Relaxed surfaces of PdBi3 (Im-3)

Miller indices refer to the conventional cell with roughly a = 9.8 Å. A slab's termination, or an adsorbate's site, needn't be the most stable one. Unless it was free, the lattice is the bulk crystal's, which may come from another functional.

A (100) slab (36 Bi and 12 Pd atoms), relaxed in r2SCAN with the first 16 atoms held:
48
Lattice="9.8849 0 0 0 9.8849 0 0 0 27.7304" pbc="T T F"
Bi 0 1.557 12.195
Bi 1.579 4.942 12.172
Bi 8.306 4.942 12.172
Bi 0 8.328 12.195
Pd 2.471 2.471 13.087
Pd 7.414 2.471 13.087
Pd 2.471 7.414 13.087
Pd 7.414 7.414 13.087
Bi 3.363 0 14.001
Bi 6.522 0 14.001
Bi 4.942 3.386 13.979
Bi 4.942 6.499 13.979
Bi 1.557 3.363 15.558
Bi 8.328 3.363 15.558
Bi 1.557 6.522 15.558
Bi 8.328 6.522 15.558
Bi 3.416 0 7.35
Bi 6.469 0 7.35
Bi 4.942 3.443 7.524
Bi 4.942 6.442 7.524
Pd 2.542 2.446 8.326
Pd 7.343 2.446 8.326
Pd 2.542 7.439 8.326
Pd 7.343 7.439 8.326
Bi 0 1.561 9.025
Bi 1.578 4.942 9.004
Bi 8.307 4.942 9.004
Bi 0 8.324 9.025
Bi 3.405 1.546 10.699
Bi 6.48 1.546 10.699
Bi 3.405 8.339 10.699
Bi 6.48 8.339 10.699
Bi 4.942 3.406 17.144
Bi 4.942 6.479 17.144
Bi 3.369 0 17.224
Bi 6.516 0 17.224
Pd 2.461 2.496 17.968
Pd 7.424 2.496 17.968
Pd 2.461 7.389 17.968
Pd 7.424 7.389 17.968
Bi 0 1.512 18.783
Bi 0 8.373 18.783
Bi 1.525 4.942 19.041
Bi 8.36 4.942 19.041
Bi 3.396 1.548 20.388
Bi 6.489 1.548 20.388
Bi 3.396 8.337 20.388
Bi 6.489 8.337 20.388

A (100) slab (36 Bi and 12 Pd atoms), relaxed in r2SCAN:
48
Lattice="9.8849 0 0 0 9.8849 0 0 0 29.2874" pbc="T T F"
Bi 7.456 3.403 7.24
Bi 7.456 6.482 7.24
Bi 6.496 0 8.739
Bi 3.436 0 8.908
Bi 4.903 3.408 8.874
Bi 4.903 6.477 8.874
Pd 7.36 2.456 9.84
Pd 7.36 7.429 9.84
Pd 2.529 2.401 9.878
Pd 2.529 7.484 9.878
Bi 1.595 4.942 10.433
Bi 8.352 4.942 10.434
Bi 0.002 1.555 10.542
Bi 0.002 8.33 10.542
Bi 6.483 1.54 12.232
Bi 6.483 8.345 12.232
Bi 3.412 1.52 12.262
Bi 3.412 8.365 12.262
Bi 1.55 4.942 13.573
Bi 8.289 4.942 13.634
Bi 0.006 1.566 13.689
Bi 0.006 8.319 13.689
Pd 2.471 2.471 14.644
Pd 7.414 2.471 14.644
Pd 2.471 7.414 14.644
Pd 7.414 7.414 14.644
Bi 4.936 3.376 15.598
Bi 4.936 6.509 15.598
Bi 3.392 0 15.714
Bi 6.538 0 15.653
Bi 1.531 3.422 17.025
Bi 1.531 6.463 17.025
Bi 8.344 3.403 17.055
Bi 8.344 6.482 17.055
Bi 4.941 3.388 18.746
Bi 4.941 6.497 18.746
Bi 3.348 0 18.854
Bi 6.476 0 18.853
Pd 2.414 2.541 19.41
Pd 7.468 2.486 19.447
Pd 2.414 7.344 19.41
Pd 7.468 7.399 19.447
Bi 0.039 1.534 20.413
Bi 1.507 4.942 20.379
Bi 0.039 8.351 20.413
Bi 8.331 4.942 20.549
Bi 7.371 1.539 22.047
Bi 7.371 8.346 22.047

A (110) slab (24 Bi and 8 Pd atoms), relaxed in r2SCAN with the first 11 atoms held:
32
Lattice="8.5606 0 0 -2.8535 8.071 0 0 0 27.3385" pbc="T T F"
Pd 4.28 0 11.842
Pd -1.427 4.036 11.842
Bi 0.013 1.925 12.942
Bi 3.896 7.417 12.942
Bi 0.013 6.044 13.119
Bi 3.896 1.391 14.22
Bi 5.694 3.934 14.22
Pd 1.427 2.018 15.336
Bi 1.811 4.773 15.321
Pd 4.28 6.053 15.336
Bi -1.811 7.334 15.352
Bi 2.617 0.036 7.328
Bi 6.545 5.592 7.328
Bi 7.37 0.842 8.136
Pd 1.252 2.038 8.572
Bi 3.596 3.511 8.609
Pd 4.203 6.211 8.572
Bi -0.121 4.238 9.4
Bi 1.671 6.773 9.4
Bi 5.61 2.086 10.474
Bi 1.819 0.616 10.761
Bi 5.732 6.151 10.761
Bi 5.755 0.114 16.383
Bi 7.518 2.607 16.383
Bi 0.014 6.044 17.634
Bi 2.633 2.256 17.907
Bi 4.458 4.836 17.907
Pd 4.277 0.093 18.649
Pd 7.045 4.008 18.649
Bi 5.322 2.29 19.82
Bi 0.802 3.607 20.007
Bi 2.574 6.112 20.007

A (310) slab (48 Bi and 16 Pd atoms), relaxed in r2SCAN with the first 19 atoms held:
64
Lattice="9.8849 0 0 -4.9425 15.6294 0 0 0 28.0412" pbc="T T F"
Bi 4.942 9.805 11.526
Pd 2.471 0 12.504
Pd 7.414 0 12.504
Bi 4.942 5.824 13.482
Bi -1.579 11.027 13.575
Bi 1.579 11.027 13.575
Bi 0 0.557 13.654
Bi -1.557 7.315 14.002
Bi 1.557 7.315 14.002
Bi 3.386 2.062 14.132
Bi 6.499 2.062 14.132
Pd 2.471 4.689 14.067
Pd 7.414 4.689 14.067
Bi 4.942 8.821 14.481
Bi -1.579 13.981 14.559
Bi 1.579 13.981 14.559
Bi 0 3.553 14.652
Pd -2.471 9.378 15.63
Pd 2.471 9.378 15.63
Bi 0 2.848 7.156
Bi 3.411 4.241 7.85
Bi 6.474 4.241 7.85
Pd 2.362 1.729 7.954
Pd 7.523 1.729 7.954
Bi -3.418 14.726 7.975
Bi 3.418 14.726 7.975
Bi 0 5.618 8.423
Bi 4.942 1.163 8.498
Pd 2.469 6.149 9.552
Pd 7.416 6.149 9.552
Bi 0 12.077 10.233
Bi 1.533 1.559 10.489
Bi 8.352 1.559 10.489
Bi 4.942 6.839 10.524
Bi -3.379 13.553 10.858
Bi 3.379 13.553 10.858
Bi -1.567 8.335 11.011
Bi 1.567 8.335 11.011
Pd -2.426 10.973 11.025
Pd 2.426 10.973 11.025
Bi 0 15.124 11.237
Bi 1.535 4.534 11.496
Bi 8.35 4.534 11.496
Bi 3.379 5.051 16.756
Bi 6.506 5.051 16.756
Bi 0 9.907 16.822
Bi 4.942 15.276 16.798
Bi 3.408 0.999 17.083
Bi 6.477 0.999 17.083
Pd -2.506 14.038 17.126
Pd 2.506 14.038 17.126
Bi -3.455 11.422 17.215
Bi 3.455 11.422 17.215
Bi 0 12.874 17.511
Bi 0 2.695 17.739
Bi 3.419 7.98 17.833
Bi 6.466 7.98 17.833
Pd 2.569 3.088 18.57
Pd 7.316 3.088 18.57
Bi 4.942 3.968 19.453
Bi -3.401 14.32 19.748
Bi 3.401 14.32 19.748
Bi 1.547 1.634 20.628
Bi 8.338 1.634 20.628

A (211) slab (36 Bi and 12 Pd atoms), relaxed in r2SCAN with the first 19 atoms held:
48
Lattice="8.5606 0 0 0 13.9794 0 0 0 27.2203" pbc="T T F"
Bi 1.811 9.368 11.266
Bi 6.75 3.479 11.919
Bi 3.896 5.889 12.003
Bi 8.548 11.601 12.555
Pd 1.427 0 12.657
Pd 1.427 6.99 12.657
Bi 2.866 2.378 12.759
Bi 7.518 8.091 13.311
Bi 4.664 10.5 13.394
Bi 1.043 4.612 14.048
Bi 5.72 5.889 14.582
Pd 7.134 3.495 14.674
Bi 2.841 8.267 14.684
Pd 7.134 10.485 14.674
Bi 2.866 12.702 14.665
Bi 8.548 1.101 14.767
Bi 4.664 2.378 15.301
Bi 1.043 10.469 15.955
Bi 6.75 12.878 16.038
Bi 7.652 2.49 7.57
Bi 0.78 12.576 8.214
Bi 5.835 4.665 8.633
Pd 7.123 0.11 8.844
Bi 8.535 9.488 8.775
Bi 1.912 3.315 9.034
Pd 7.244 6.99 9.012
Bi 4.568 1.184 9.103
Bi 6.673 11.632 10.019
Bi 2.861 12.943 10.482
Bi 0.131 1.373 10.631
Bi 0.191 5.477 10.629
Pd 4.32 3.481 10.658
Pd 4.212 10.561 10.729
Bi 5.644 8.172 10.799
Bi 2.978 4.75 16.633
Pd 4.356 0.037 16.736
Pd 4.325 7.202 16.699
Bi 6.088 9.361 17.02
Bi 1.715 0.941 17.404
Bi 7.439 3.684 17.423
Pd 2.38 12.158 17.508
Bi 2.979 9.272 18.245
Pd 1.433 3.456 18.389
Bi 4.811 11.713 18.637
Bi 8.41 12.744 18.59
Bi 5.762 1.415 18.684
Bi 5.564 5.773 18.723
Bi 3.757 3.536 19.732

A (100) slab (72 Bi and 24 Pd atoms), relaxed in r2SCAN:
96
Lattice="9.8849 0 0 0 19.7698 0 0 0 29.2874" pbc="T T F"
Bi 1.553 3.363 7.335
Bi 8.332 3.363 7.335
Bi 1.545 6.447 7.376
Bi 8.34 6.447 7.376
Bi 4.942 3.341 8.72
Bi 3.426 19.672 8.787
Bi 6.459 19.672 8.787
Bi 3.424 9.872 8.862
Bi 6.461 9.872 8.862
Bi 4.942 13.254 8.964
Bi 4.942 16.285 9.147
Pd 2.5 2.386 9.742
Pd 7.385 2.386 9.742
Bi 4.942 6.174 9.752
Pd 2.463 7.409 9.777
Pd 7.422 7.409 9.777
Pd 2.558 12.296 9.856
Pd 7.327 12.296 9.856
Pd 2.556 17.293 9.908
Pd 7.329 17.293 9.908
Bi 1.573 14.79 10.432
Bi 8.312 14.79 10.432
Bi 1.565 4.881 10.482
Bi 8.32 4.881 10.482
Bi 0 11.431 10.53
Bi 0 18.164 10.499
Bi 0 1.48 10.562
Bi 0 8.332 10.659
Bi 3.406 1.561 12.176
Bi 6.479 1.561 12.176
Bi 3.389 8.365 12.216
Bi 6.496 8.365 12.216
Bi 3.412 11.463 12.268
Bi 6.473 11.463 12.268
Bi 3.412 18.266 12.262
Bi 6.473 18.266 12.262
Bi 1.584 14.827 13.575
Bi 8.301 14.827 13.575
Bi 0 1.521 13.729
Bi 1.553 4.928 13.702
Bi 8.332 4.928 13.702
Bi 0 11.503 13.704
Bi 0 18.161 13.659
Bi 0 8.365 13.819
Pd 2.477 2.443 14.61
Pd 7.408 2.443 14.61
Pd 2.471 7.414 14.644
Pd 7.414 7.414 14.644
Pd 2.471 17.299 14.644
Pd 7.414 17.299 14.644
Pd 2.465 12.385 14.677
Pd 7.42 12.385 14.677
Bi 4.942 6.462 15.468
Bi 4.942 3.324 15.584
Bi 3.389 9.9 15.585
Bi 6.496 9.9 15.585
Bi 4.942 13.307 15.559
Bi 4.942 16.437 15.628
Bi 3.358 0 15.712
Bi 6.527 0 15.712
Bi 1.531 3.364 17.02
Bi 8.354 3.364 17.02
Bi 1.53 16.331 17.025
Bi 8.355 16.331 17.025
Bi 1.553 6.462 17.072
Bi 8.332 6.462 17.072
Bi 1.537 13.267 17.112
Bi 8.348 13.267 17.112
Bi 4.942 6.495 18.629
Bi 4.942 13.347 18.725
Bi 4.942 3.396 18.757
Bi 3.378 9.947 18.806
Bi 6.507 9.947 18.806
Bi 4.942 16.433 18.788
Bi 3.37 0.037 18.855
Bi 6.515 0.037 18.855
Pd 2.385 2.531 19.432
Pd 7.5 2.531 19.432
Pd 2.386 17.304 19.379
Pd 7.499 17.304 19.379
Pd 2.48 7.418 19.51
Pd 7.405 7.418 19.51
Bi 0 8.654 19.535
Pd 2.442 12.441 19.545
Pd 7.443 12.441 19.545
Bi 0 18.312 20.14
Bi 0 1.574 20.323
Bi 1.519 4.956 20.426
Bi 8.366 4.956 20.426
Bi 1.516 14.925 20.5
Bi 8.368 14.925 20.5
Bi 0 11.486 20.567
Bi 3.397 8.38 21.911
Bi 6.487 8.38 21.911
Bi 3.39 11.464 21.952
Bi 6.495 11.464 21.952
